Relaxed structures from a DFT study of O on C's site at the Si core of the basal 30° Shockley partial in SiC (P63mc)

They can include metastable forms and reference structures, such as a clean host or a free molecule. Learned potentials proposed many of the starting structures, and made any amorphous part.

The defect in the dipole's cell (C447OSi448, charge +2), relaxed in r2SCAN:
896
Lattice="19.1785 -20.1684 -0.681 18.2296 20.1684 0.7312 0 0 12.3107" pbc="T T T"
C 20.717 -0.312 0.016
Si 11.869 0.265 0.047
Si 17.146 0.312 0.033
Si 20.817 -2.2 0.135
C 15.398 -0.329 0.088
C 17.269 -17.956 0.193
Si 20.836 -17.332 0.195
C 20.886 -15.442 0.249
C 20.897 -5.353 0.242
Si 19.103 -4.728 0.23
C 19.055 -2.833 0.16
C 24.432 -2.804 0.184
Si 15.492 -2.218 0.194
Si 26.191 -2.144 0.174
C 15.552 -15.432 0.288
Si 19.115 -14.807 0.261
C 19.14 -12.913 0.292
C 24.501 -12.928 0.314
Si 15.587 -12.282 0.327
Si 20.926 -12.29 0.292
C 15.592 -10.401 0.327
C 20.931 -10.398 0.303
Si 17.369 -9.77 0.303
Si 22.712 -9.766 0.323
C 17.362 -7.878 0.285
C 22.705 -7.862 0.316
Si 15.582 -7.258 0.3
Si 20.915 -7.246 0.283
C 15.563 -5.374 0.273
C 26.272 -5.312 0.346
Si 13.781 -4.753 0.313
Si 24.46 -4.704 0.273
C 13.743 -2.861 0.277
Si 10.249 -2.317 0.338
C 13.806 -12.899 0.367
C 10.257 -10.388 0.43
C 26.287 -10.406 0.382
Si 12.036 -9.769 0.378
Si 28.07 -9.78 0.448
C 12.033 -7.89 0.358
Si 10.252 -7.282 0.419
Si 26.277 -7.233 0.384
C 10.249 -5.411 0.422
C 28.065 -7.858 0.471
Si 8.478 -4.783 0.496
Si 29.909 -4.762 0.498
C 8.485 -2.905 0.536
C 31.679 -5.362 0.587
C 29.948 -2.838 0.554
Si 4.997 -2.221 0.65
Si 8.666 0.248 0.592
C 3.217 -2.844 0.664
Si 31.763 -2.204 0.684
C 5.071 -0.327 0.748
Si 3.324 0.313 0.776
Si 35.424 0.325 0.837
C 31.853 -0.304 0.86
Si 30.176 0.4 0.857
C 3.423 2.203 0.873
Si 7.05 2.786 0.938
C 8.847 2.115 0.989
C 30.203 2.248 1.04
Si 33.748 2.854 0.962
C 7.09 4.684 0.996
Si 5.303 5.335 0.964
Si 7.111 7.854 1.039
Si 28.482 2.991 1.147
Si 10.699 5.293 1.121
Si 32.022 5.386 1.072
C 10.69 7.21 1.122
C 28.492 4.832 1.17
Si 26.707 5.428 1.245
C 26.709 7.299 1.235
Si 12.473 7.848 1.205
Si 28.487 7.912 1.176
C 12.465 9.752 1.213
Si 24.925 10.403 1.229
C 24.928 12.282 1.224
Si 12.478 12.904 1.24
C 25.007 2.252 1.326
C 12.499 4.683 1.258
C 23.186 4.752 1.326
Si 16.078 5.349 1.328
Si 21.404 5.374 1.345
C 16.054 7.246 1.283
C 21.386 7.264 1.311
Si 17.829 7.875 1.304
Si 23.154 7.899 1.286
C 17.818 9.765 1.292
C 23.15 9.777 1.267
Si 14.251 10.383 1.259
Si 19.597 10.399 1.292
C 14.255 12.287 1.278
C 19.602 12.293 1.299
Si 17.829 12.913 1.306
Si 23.158 12.91 1.27
C 17.851 14.805 1.337
C 23.172 14.792 1.301
Si 16.084 15.435 1.334
Si 21.41 15.431 1.336
Si 25.075 0.359 1.443
C 14.342 2.19 1.423
C 19.71 2.216 1.431
Si 12.525 2.785 1.354
Si 17.918 2.837 1.429
Si 23.221 2.868 1.378
C 17.868 4.726 1.36
C 16.128 17.333 1.396
Si 17.924 17.964 1.414
C 23.359 -0.301 1.54
Si 19.808 0.322 1.538
C 17.997 19.859 1.494
C 18.064 -0.321 1.577
Si 14.453 0.299 1.601
C 19.929 -17.959 1.72
Si 18.171 -17.325 1.74
C 16.396 -2.845 1.733
C 21.734 -2.823 1.697
Si 18.15 -2.209 1.687
Si 23.499 -2.186 1.692
C 12.664 -0.351 1.695
C 18.215 -15.438 1.795
Si 16.45 -14.799 1.826
Si 21.793 -14.816 1.798
C 21.818 -12.917 1.829
Si 18.253 -12.287 1.836
C 18.26 -10.4 1.841
Si 20.038 -9.768 1.838
C 14.694 -7.878 1.848
C 20.03 -7.871 1.824
Si 18.246 -7.252 1.817
C 18.226 -5.364 1.781
C 23.581 -5.336 1.818
Si 16.44 -4.737 1.793
Si 21.776 -4.72 1.775
C 27.174 -2.75 1.808
Si 12.828 -2.233 1.808
C 16.471 -12.91 1.857
Si 12.925 -12.266 1.917
Si 23.606 -12.298 1.85
C 12.928 -10.394 1.909
C 23.608 -10.398 1.868
Si 14.703 -9.767 1.869
Si 25.391 -9.769 1.912
C 25.386 -7.853 1.917
Si 12.913 -7.262 1.885
Si 23.592 -7.237 1.86
C 12.894 -5.377 1.868
Si 11.113 -4.755 1.945
Si 27.15 -4.72 1.897
Si 9.363 -9.769 1.977
C 9.361 -7.896 1.963
Si 7.588 -7.273 2.023
Si 28.964 -7.248 2.029
C 7.596 -5.399 2.046
C 28.971 -5.305 2.037
C 11.067 -2.83 1.951
Si 5.838 -4.749 2.105
Si 28.993 -2.598 2.067
Si 7.664 -2.258 2.117
Si 32.587 -4.73 2.152
C 5.874 -2.855 2.163
C 32.626 -2.825 2.219
Si 2.348 -2.208 2.214
C 7.825 -0.367 2.195
Si 34.438 -2.201 2.261
C 2.416 -0.313 2.292
Si 0.668 0.32 2.315
Si 6.025 0.287 2.277
C 34.513 -0.305 2.364
Si 32.773 0.346 2.404
Si 27.638 0.584 2.359
C 6.124 2.174 2.445
Si 4.344 2.819 2.429
O 29.326 -0.036 2.534
C 32.847 2.226 2.499
C 4.394 4.713 2.487
Si 9.781 2.725 2.619
Si 31.11 2.887 2.575
C 9.792 4.645 2.625
C 31.126 4.76 2.618
Si 8.001 5.306 2.559
C 8.008 7.22 2.584
C 27.632 2.37 2.72
Si 29.371 5.432 2.7
C 29.377 7.301 2.707
Si 9.793 7.843 2.651
C 9.787 9.753 2.677
Si 11.57 10.383 2.743
Si 25.846 2.926 2.838
C 25.832 4.791 2.804
Si 13.396 5.327 2.799
Si 24.053 5.401 2.849
C 13.376 7.23 2.759
C 24.045 7.282 2.824
Si 15.156 7.863 2.81
Si 20.494 7.885 2.847
Si 25.816 7.91 2.78
C 15.144 9.758 2.805
C 20.486 9.771 2.83
C 25.815 9.78 2.761
Si 16.927 10.392 2.828
Si 22.262 10.404 2.811
C 11.568 12.3 2.767
C 16.931 12.291 2.841
C 22.267 12.291 2.812
Si 15.155 12.91 2.827
Si 20.495 12.915 2.839
C 11.608 2.136 2.896
C 22.361 2.229 2.935
C 15.193 4.713 2.868
C 20.53 4.736 2.896
Si 18.746 5.361 2.891
C 18.722 7.255 2.851
C 15.175 14.807 2.857
C 20.515 14.802 2.869
Si 18.75 15.435 2.886
C 18.791 17.33 2.943
C 26.11 -0.256 3.015
C 17.041 2.206 2.977
Si 15.24 2.823 2.951
Si 20.576 2.849 2.956
C 15.406 -0.334 3.133
C 20.706 -0.312 3.096
Si 17.151 0.311 3.09
Si 22.447 0.337 3.055
C 19.053 -2.833 3.24
Si 20.813 -2.199 3.215
C 17.269 -17.955 3.27
Si 20.838 -17.332 3.271
C 20.887 -15.442 3.327
Si 19.116 -14.807 3.338
C 15.563 -5.374 3.347
C 20.896 -5.354 3.321
Si 19.102 -4.729 3.309
C 13.744 -2.865 3.333
C 24.455 -2.789 3.263
Si 15.492 -2.221 3.259
Si 26.232 -2.133 3.301
Si 11.792 0.255 3.296
C 15.553 -15.43 3.365
C 13.806 -12.898 3.445
C 19.14 -12.913 3.37
C 24.499 -12.925 3.391
Si 15.587 -12.282 3.403
Si 20.926 -12.29 3.369
C 15.593 -10.401 3.401
C 20.931 -10.398 3.38
Si 17.369 -9.769 3.38
Si 22.712 -9.767 3.401
C 12.033 -7.89 3.435
C 17.362 -7.878 3.361
C 22.705 -7.864 3.394
Si 15.582 -7.258 3.377
Si 20.915 -7.246 3.362
C 26.275 -5.312 3.437
Si 13.782 -4.756 3.385
Si 24.468 -4.697 3.356
C 10.256 -10.385 3.508
C 26.287 -10.405 3.461
Si 12.036 -9.769 3.454
Si 28.07 -9.778 3.526
Si 10.252 -7.283 3.487
Si 26.278 -7.231 3.469
C 10.247 -5.414 3.493
C 28.065 -7.856 3.55
Si 8.475 -4.789 3.585
Si 29.9 -4.733 3.632
C 8.473 -2.916 3.646
Si 10.229 -2.315 3.598
C 31.67 -5.347 3.668
C 3.217 -2.844 3.736
C 29.91 -2.77 3.656
Si 4.999 -2.221 3.719
Si 31.748 -2.181 3.754
C 5.08 -0.326 3.792
Si 3.329 0.312 3.834
Si 8.593 0.262 3.841
C 31.828 -0.283 3.912
Si 35.426 0.326 3.914
C 3.426 2.202 3.948
Si 7.036 2.801 4.023
Si 33.748 2.857 4.044
Si 5.3 5.341 4.043
Si 30.145 0.442 4.078
C 8.812 2.138 4.085
C 30.211 2.279 4.124
C 7.082 4.694 4.075
Si 7.111 7.854 4.117
C 10.218 -0.506 4.161
Si 10.701 5.293 4.196
Si 32.023 5.388 4.153
C 10.691 7.211 4.199
Si 28.471 2.955 4.25
C 12.504 4.688 4.329
C 28.486 4.814 4.251
Si 26.709 5.427 4.326
C 26.709 7.299 4.313
Si 12.474 7.848 4.282
Si 28.486 7.916 4.255
C 12.465 9.753 4.291
C 23.15 9.778 4.344
Si 14.25 10.385 4.337
Si 24.926 10.404 4.307
C 24.928 12.284 4.301
Si 12.473 12.912 4.323
Si 23.158 12.911 4.346
C 25.003 2.26 4.396
Si 12.538 2.795 4.426
C 17.866 4.725 4.438
C 23.185 4.754 4.403
Si 16.077 5.347 4.406
Si 21.404 5.375 4.422
C 16.053 7.245 4.361
C 21.385 7.265 4.388
Si 17.828 7.875 4.382
Si 23.153 7.9 4.364
C 17.818 9.765 4.37
Si 19.597 10.399 4.37
C 14.251 12.292 4.356
C 19.602 12.293 4.377
Si 17.828 12.914 4.385
C 17.85 14.805 4.415
C 23.172 14.793 4.373
Si 16.083 15.436 4.413
Si 21.41 15.432 4.411
Si 25.117 0.373 4.516
C 14.359 2.191 4.495
C 19.707 2.215 4.51
Si 17.915 2.836 4.507
Si 23.222 2.869 4.452
C 16.128 17.334 4.472
Si 17.924 17.964 4.492
C 23.374 -0.29 4.589
Si 19.798 0.321 4.617
C 17.998 19.859 4.573
C 18.045 -0.32 4.657
Si 14.538 0.298 4.663
C 19.932 -17.96 4.798
Si 18.171 -17.326 4.818
C 16.385 -2.841 4.812
C 21.737 -2.821 4.77
Si 18.143 -2.208 4.765
Si 23.502 -2.176 4.765
C 12.848 -0.366 4.752
C 18.215 -15.438 4.873
Si 16.45 -14.799 4.906
Si 21.79 -14.812 4.876
C 16.47 -12.909 4.935
C 21.816 -12.914 4.907
Si 18.253 -12.287 4.914
Si 23.605 -12.297 4.929
C 18.259 -10.4 4.918
C 23.609 -10.398 4.947
Si 14.708 -9.772 4.946
Si 20.037 -9.768 4.916
C 14.705 -7.891 4.926
C 20.029 -7.872 4.902
Si 18.244 -7.251 4.895
Si 23.593 -7.236 4.936
C 12.928 -5.417 4.945
C 18.222 -5.363 4.859
C 23.581 -5.337 4.893
Si 16.435 -4.736 4.872
Si 21.779 -4.718 4.852
C 27.193 -2.737 4.897
Si 12.874 -2.26 4.882
Si 12.925 -12.266 4.995
C 12.928 -10.393 4.986
Si 25.391 -9.768 4.991
C 9.364 -7.888 5.042
C 25.386 -7.852 4.997
Si 12.93 -7.282 4.962
Si 11.153 -4.835 5.019
Si 27.181 -4.67 4.984
C 11.168 -3.007 5.021
Si 9.365 -9.765 5.056
Si 7.587 -7.275 5.102
Si 28.965 -7.238 5.109
C 7.589 -5.404 5.126
C 28.97 -5.319 5.123
Si 5.828 -4.755 5.184
Si 32.585 -4.723 5.233
C 5.841 -2.869 5.243
Si 7.601 -2.25 5.199
Si 29 -2.142 5.21
C 32.62 -2.82 5.286
Si 2.354 -2.208 5.292
Si 34.432 -2.2 5.335
C 7.613 -0.357 5.295
C 2.434 -0.313 5.369
C 34.514 -0.304 5.432
Si 0.675 0.319 5.392
Si 5.928 0.303 5.368
C 29.143 -0.249 5.473
Si 32.774 0.344 5.477
C 6.1 2.188 5.525
Si 4.334 2.831 5.51
C 32.847 2.228 5.576
C 4.387 4.72 5.566
Si 8.003 5.307 5.636
Si 9.8 2.738 5.687
Si 31.108 2.893 5.661
C 9.797 4.652 5.702
C 31.128 4.766 5.699
C 8.008 7.221 5.662
Si 9.793 7.843 5.729
C 27.591 2.381 5.788
Si 29.372 5.435 5.772
C 13.375 7.229 5.838
C 29.377 7.303 5.782
C 9.787 9.754 5.755
C 25.816 9.782 5.838
Si 11.57 10.386 5.821
C 11.568 12.3 5.846
C 10.244 -0.514 5.9
Si 25.833 2.939 5.909
C 15.191 4.713 5.949
C 25.822 4.802 5.883
Si 13.394 5.324 5.88
Si 24.048 5.406 5.927
C 18.723 7.255 5.928
C 24.042 7.286 5.901
Si 15.155 7.863 5.888
Si 20.494 7.886 5.925
Si 25.816 7.911 5.858
C 15.143 9.759 5.883
C 20.486 9.771 5.908
Si 16.926 10.393 5.906
Si 22.262 10.405 5.888
C 16.93 12.292 5.918
C 22.267 12.293 5.889
Si 15.153 12.913 5.906
Si 20.496 12.916 5.916
C 15.175 14.809 5.935
C 20.516 14.803 5.946
C 11.639 2.154 5.956
C 22.364 2.229 6.011
Si 15.236 2.822 6.032
Si 20.578 2.849 6.033
C 20.531 4.736 5.973
Si 18.746 5.361 5.968
Si 18.751 15.436 5.963
C 18.794 17.332 6.02
C 25.951 -0.287 6.058
Si 22.458 0.337 6.119
C 17.038 2.206 6.059
C 15.398 -0.329 6.244
C 20.713 -0.312 6.168
Si 11.869 0.265 6.203
Si 17.147 0.312 6.188
Si 27.578 0.569 6.15
C 17.268 -17.956 6.347
C 19.054 -2.833 6.315
C 24.432 -2.802 6.341
Si 15.492 -2.218 6.35
Si 20.816 -2.199 6.29
Si 20.836 -17.332 6.351
C 15.552 -15.431 6.444
C 20.886 -15.442 6.405
Si 19.115 -14.807 6.417
C 19.14 -12.913 6.448
Si 20.925 -12.29 6.447
C 17.362 -7.878 6.44
Si 20.915 -7.246 6.439
C 15.563 -5.374 6.428
C 20.897 -5.354 6.398
Si 19.103 -4.728 6.385
Si 24.467 -4.701 6.433
C 13.743 -2.861 6.432
Si 26.2 -2.141 6.357
C 13.805 -12.898 6.525
C 24.501 -12.928 6.469
Si 15.586 -12.282 6.483
C 15.592 -10.401 6.482
C 20.931 -10.398 6.458
C 26.287 -10.406 6.538
Si 12.036 -9.769 6.534
Si 17.369 -9.769 6.459
Si 22.712 -9.766 6.478
C 12.033 -7.89 6.513
C 22.705 -7.862 6.472
Si 15.582 -7.258 6.455
Si 26.281 -7.221 6.545
C 26.278 -5.304 6.511
Si 13.781 -4.753 6.468
Si 10.249 -2.317 6.493
C 10.257 -10.387 6.586
Si 28.07 -9.776 6.604
C 28.065 -7.857 6.627
Si 10.252 -7.282 6.574
C 10.249 -5.411 6.578
C 31.67 -5.347 6.745
Si 8.478 -4.783 6.652
Si 29.895 -4.7 6.693
C 8.486 -2.905 6.691
C 29.931 -2.792 6.734
Si 8.666 0.248 6.747
C 3.216 -2.844 6.82
Si 4.997 -2.221 6.805
Si 31.749 -2.188 6.836
C 5.07 -0.327 6.903
Si 3.324 0.313 6.932
C 31.87 -0.293 6.987
Si 35.42 0.325 6.991
C 3.423 2.202 7.029
Si 30.142 0.36 7.071
C 8.847 2.115 7.145
Si 7.05 2.786 7.093
Si 33.745 2.853 7.122
Si 5.303 5.336 7.12
C 30.2 2.25 7.185
C 7.09 4.684 7.151
Si 32.021 5.387 7.233
Si 7.111 7.855 7.195
Si 28.479 2.985 7.308
C 28.49 4.833 7.325
Si 10.699 5.293 7.277
C 10.691 7.21 7.277
Si 28.486 7.912 7.333
C 12.499 4.683 7.413
Si 26.708 5.429 7.402
C 16.054 7.246 7.438
C 26.708 7.301 7.391
Si 12.473 7.849 7.36
Si 23.153 7.9 7.442
C 12.465 9.753 7.369
C 17.818 9.766 7.447
C 23.149 9.778 7.423
Si 14.249 10.387 7.415
Si 19.597 10.399 7.448
Si 24.925 10.403 7.385
C 14.251 12.292 7.434
C 24.928 12.282 7.38
Si 12.473 12.919 7.4
Si 23.158 12.91 7.426
C 25.001 2.253 7.477
Si 12.525 2.785 7.51
Si 23.222 2.869 7.532
C 17.868 4.726 7.515
C 23.184 4.753 7.481
Si 16.078 5.349 7.483
Si 21.403 5.375 7.501
C 21.385 7.265 7.466
Si 17.829 7.876 7.46
C 19.602 12.293 7.454
Si 17.828 12.914 7.462
C 17.849 14.806 7.492
C 23.172 14.793 7.456
Si 16.082 15.437 7.49
Si 21.409 15.432 7.491
C 16.124 17.336 7.548
Si 25.068 0.356 7.602
C 14.343 2.19 7.579
C 19.711 2.216 7.586
Si 17.919 2.837 7.584
Si 17.921 17.964 7.568
C 17.995 19.86 7.647
C 18.064 -0.321 7.732
C 23.345 -0.299 7.687
Si 19.809 0.322 7.693
Si 18.15 -2.209 7.842
Si 23.495 -2.183 7.845
Si 14.453 0.299 7.757
C 19.928 -17.959 7.876
Si 18.169 -17.326 7.896
C 18.226 -5.364 7.936
Si 16.44 -4.738 7.949
Si 21.778 -4.72 7.931
C 16.396 -2.845 7.888
C 21.731 -2.824 7.851
C 12.665 -0.351 7.851
C 18.214 -15.439 7.951
Si 16.449 -14.801 7.982
Si 21.793 -14.816 7.953
C 16.47 -12.911 8.013
C 21.818 -12.917 7.984
Si 18.253 -12.288 7.991
Si 23.606 -12.297 8.005
C 18.259 -10.401 7.996
C 23.609 -10.398 8.023
Si 14.702 -9.767 8.024
Si 20.038 -9.768 7.994
C 14.694 -7.879 8.003
C 20.03 -7.872 7.98
Si 12.913 -7.262 8.04
Si 18.246 -7.252 7.972
Si 23.594 -7.235 8.015
C 12.894 -5.377 8.024
C 23.581 -5.337 7.973
C 27.205 -2.723 7.967
Si 12.829 -2.233 7.964
Si 12.923 -12.268 8.074
C 12.927 -10.395 8.065
Si 9.363 -9.77 8.133
Si 25.391 -9.767 8.067
C 9.361 -7.896 8.119
C 25.386 -7.851 8.072
Si 11.113 -4.755 8.1
Si 27.188 -4.661 8.054
C 11.067 -2.83 8.107
Si 7.588 -7.273 8.179
Si 28.966 -7.232 8.182
C 7.596 -5.399 8.201
C 28.974 -5.318 8.196
Si 5.837 -4.749 8.26
Si 32.584 -4.725 8.307
C 5.874 -2.855 8.318
Si 7.664 -2.258 8.273
Si 29.044 -2.162 8.284
C 32.626 -2.823 8.372
Si 2.346 -2.208 8.369
Si 34.431 -2.201 8.415
C 7.824 -0.367 8.351
C 2.414 -0.314 8.448
Si 6.025 0.287 8.432
C 34.516 -0.305 8.518
Si 0.664 0.32 8.47
Si 27.632 0.555 8.507
C 29.27 -0.294 8.609
Si 32.766 0.335 8.555
C 6.124 2.174 8.6
Si 4.344 2.819 8.585
C 4.394 4.712 8.643
C 32.843 2.221 8.654
Si 31.097 2.87 8.727
Si 8.001 5.306 8.714
C 8.008 7.22 8.739
Si 9.781 2.725 8.775
C 9.792 4.645 8.78
C 31.124 4.752 8.775
Si 9.793 7.844 8.806
C 9.787 9.753 8.831
C 27.622 2.369 8.869
Si 29.37 5.425 8.856
C 13.376 7.23 8.914
C 29.376 7.298 8.864
Si 25.816 7.909 8.936
C 25.815 9.779 8.917
Si 11.57 10.386 8.898
C 11.569 12.3 8.922
Si 25.851 2.925 8.986
C 15.193 4.713 9.023
C 25.828 4.792 8.958
Si 13.396 5.327 8.954
Si 18.746 5.361 9.047
Si 24.053 5.401 9.004
C 18.722 7.255 9.006
C 24.044 7.283 8.979
Si 15.155 7.863 8.965
Si 20.494 7.885 9.003
C 15.144 9.759 8.96
C 20.486 9.771 8.985
Si 16.926 10.393 8.983
Si 22.262 10.404 8.966
C 16.931 12.292 8.996
C 22.266 12.291 8.967
Si 15.154 12.912 8.983
Si 20.495 12.915 8.994
C 15.176 14.809 9.013
C 20.514 14.802 9.024
Si 18.749 15.436 9.041
C 11.608 2.136 9.052
C 17.041 2.206 9.133
C 22.362 2.23 9.091
Si 15.24 2.823 9.106
Si 20.577 2.849 9.111
C 20.53 4.736 9.052
C 18.789 17.331 9.098
C 26.06 -0.248 9.154
Si 17.152 0.311 9.246
Si 22.448 0.337 9.208
C 15.407 -0.334 9.288
C 20.706 -0.312 9.253
C 17.267 -17.957 9.426
Si 20.837 -17.333 9.427
C 19.052 -2.833 9.396
C 24.449 -2.79 9.416
Si 15.492 -2.221 9.415
Si 20.812 -2.199 9.369
Si 26.227 -2.12 9.425
C 15.551 -15.434 9.522
C 20.887 -15.443 9.482
Si 19.115 -14.807 9.494
C 19.14 -12.913 9.525
C 24.499 -12.925 9.546
Si 20.926 -12.29 9.524
C 20.931 -10.399 9.535
Si 17.369 -9.77 9.535
C 17.362 -7.878 9.517
C 22.704 -7.864 9.549
Si 15.582 -7.258 9.532
Si 20.915 -7.246 9.517
C 15.563 -5.374 9.502
C 20.895 -5.354 9.476
Si 13.782 -4.756 9.54
Si 19.102 -4.729 9.464
Si 24.474 -4.695 9.508
C 13.744 -2.865 9.489
Si 11.793 0.255 9.451
C 13.806 -12.902 9.601
Si 15.586 -12.283 9.559
C 15.592 -10.402 9.557
C 26.287 -10.407 9.615
Si 12.036 -9.769 9.609
Si 22.712 -9.767 9.556
C 12.033 -7.89 9.591
Si 10.252 -7.283 9.642
Si 26.282 -7.222 9.618
C 10.247 -5.414 9.648
C 26.281 -5.303 9.585
C 10.256 -10.387 9.663
Si 28.069 -9.778 9.679
C 28.065 -7.861 9.701
Si 8.475 -4.789 9.74
C 31.671 -5.352 9.822
Si 29.896 -4.71 9.763
C 8.473 -2.916 9.802
C 29.934 -2.807 9.831
Si 10.229 -2.315 9.754
C 3.217 -2.844 9.891
Si 4.999 -2.221 9.874
Si 31.75 -2.191 9.918
C 5.079 -0.326 9.947
Si 3.328 0.312 9.989
Si 8.593 0.262 9.996
C 31.861 -0.296 10.087
Si 35.421 0.324 10.07
C 3.426 2.202 10.103
Si 30.118 0.356 10.151
C 8.812 2.138 10.241
Si 7.036 2.801 10.178
Si 33.744 2.851 10.195
C 7.082 4.694 10.23
Si 5.3 5.341 10.198
C 10.218 -0.506 10.316
C 30.206 2.238 10.271
Si 32.021 5.382 10.305
Si 7.111 7.854 10.272
Si 28.476 2.93 10.392
C 28.485 4.799 10.408
Si 10.701 5.293 10.351
C 10.691 7.21 10.354
Si 12.474 7.847 10.437
Si 28.486 7.913 10.409
C 12.465 9.752 10.446
C 12.504 4.688 10.484
Si 26.711 5.42 10.478
C 16.053 7.245 10.516
C 21.385 7.265 10.544
C 26.71 7.295 10.468
Si 17.828 7.875 10.538
Si 23.153 7.899 10.519
C 17.818 9.765 10.525
C 23.15 9.777 10.5
Si 14.25 10.385 10.492
Si 19.597 10.399 10.526
Si 24.926 10.403 10.462
C 14.252 12.29 10.511
C 19.602 12.293 10.532
C 24.928 12.283 10.456
Si 12.474 12.915 10.475
Si 17.829 12.913 10.54
Si 23.158 12.911 10.501
C 23.172 14.793 10.529
C 25.006 2.262 10.553
Si 12.538 2.795 10.581
Si 23.225 2.869 10.607
C 17.867 4.725 10.593
C 23.185 4.754 10.559
Si 16.077 5.347 10.561
Si 21.404 5.375 10.578
C 17.851 14.805 10.57
Si 16.083 15.436 10.566
Si 21.409 15.432 10.566
C 16.127 17.334 10.628
Si 17.922 17.964 10.647
Si 25.118 0.376 10.659
C 14.359 2.191 10.651
C 19.708 2.215 10.666
Si 17.916 2.835 10.663
C 17.996 19.859 10.73
C 18.046 -0.32 10.814
C 23.376 -0.29 10.752
Si 14.538 0.298 10.819
Si 19.799 0.321 10.774
C 21.736 -2.821 10.926
Si 18.143 -2.208 10.921
Si 23.5 -2.176 10.913
C 12.848 -0.366 10.907
C 19.932 -17.96 10.953
Si 18.171 -17.327 10.972
C 18.215 -15.439 11.028
Si 21.79 -14.812 11.031
C 18.222 -5.363 11.014
C 23.581 -5.338 11.046
Si 16.435 -4.736 11.027
Si 21.779 -4.719 11.006
C 16.385 -2.841 10.967
C 27.197 -2.735 11.047
Si 12.874 -2.26 11.037
Si 16.45 -14.8 11.059
C 16.47 -12.91 11.09
C 21.816 -12.914 11.062
Si 12.924 -12.267 11.149
Si 18.253 -12.287 11.069
Si 23.605 -12.298 11.084
C 12.928 -10.394 11.142
C 18.259 -10.401 11.074
C 23.609 -10.398 11.101
Si 14.707 -9.773 11.101
Si 20.037 -9.768 11.071
Si 25.391 -9.769 11.143
C 14.705 -7.892 11.081
C 20.029 -7.872 11.058
C 25.386 -7.853 11.147
Si 12.93 -7.283 11.118
Si 18.244 -7.252 11.05
Si 23.593 -7.237 11.09
C 12.928 -5.417 11.101
Si 27.183 -4.672 11.126
Si 9.365 -9.766 11.211
C 9.364 -7.888 11.197
Si 11.153 -4.835 11.174
C 11.168 -3.007 11.176
Si 7.587 -7.275 11.258
Si 28.964 -7.247 11.254
C 7.589 -5.404 11.281
C 28.969 -5.336 11.265
Si 5.828 -4.755 11.339
Si 29.013 -2.164 11.345
Si 32.589 -4.731 11.38
C 5.841 -2.869 11.398
Si 7.601 -2.25 11.354
Si 2.354 -2.209 11.447
C 32.631 -2.829 11.453
Si 34.436 -2.203 11.494
C 7.613 -0.357 11.451
C 2.434 -0.313 11.524
Si 0.675 0.319 11.548
Si 5.928 0.303 11.523
C 34.516 -0.308 11.601
Si 32.774 0.335 11.621
C 29.183 -0.28 11.694
C 6.1 2.188 11.68
C 32.846 2.219 11.734
Si 4.334 2.831 11.665
C 4.387 4.72 11.721
Si 9.8 2.738 11.842
Si 31.106 2.877 11.79
Si 8.003 5.306 11.791
C 8.008 7.22 11.817
C 9.797 4.652 11.857
C 31.125 4.754 11.853
Si 29.371 5.43 11.922
C 29.377 7.299 11.937
Si 9.793 7.842 11.884
C 9.787 9.753 11.909
C 27.6 2.356 11.953
C 25.826 4.795 12.039
Si 13.394 5.323 12.035
C 13.375 7.228 11.993
Si 15.155 7.862 12.043
Si 25.817 7.909 12.012
C 15.144 9.757 12.037
C 25.816 9.781 11.993
Si 11.57 10.383 11.974
Si 22.262 10.404 12.044
C 11.569 12.295 11.999
C 22.268 12.293 12.045
C 10.244 -0.514 12.055
C 11.639 2.154 12.111
Si 25.839 2.93 12.062
C 15.191 4.713 12.104
C 20.532 4.735 12.129
Si 18.747 5.361 12.124
Si 24.051 5.403 12.081
C 18.723 7.255 12.083
C 24.044 7.284 12.056
Si 20.494 7.885 12.08
C 20.486 9.771 12.063
Si 16.927 10.391 12.061
C 16.931 12.29 12.073
Si 15.156 12.91 12.059
Si 20.496 12.915 12.072
C 15.178 14.806 12.09
C 20.516 14.803 12.102
Si 18.751 15.436 12.118
C 25.972 -0.282 12.223
C 17.038 2.206 12.214
C 22.367 2.229 12.168
Si 15.236 2.822 12.187
Si 20.579 2.848 12.189
C 18.794 17.331 12.176
Si 22.462 0.338 12.275
Si 27.615 0.539 12.311
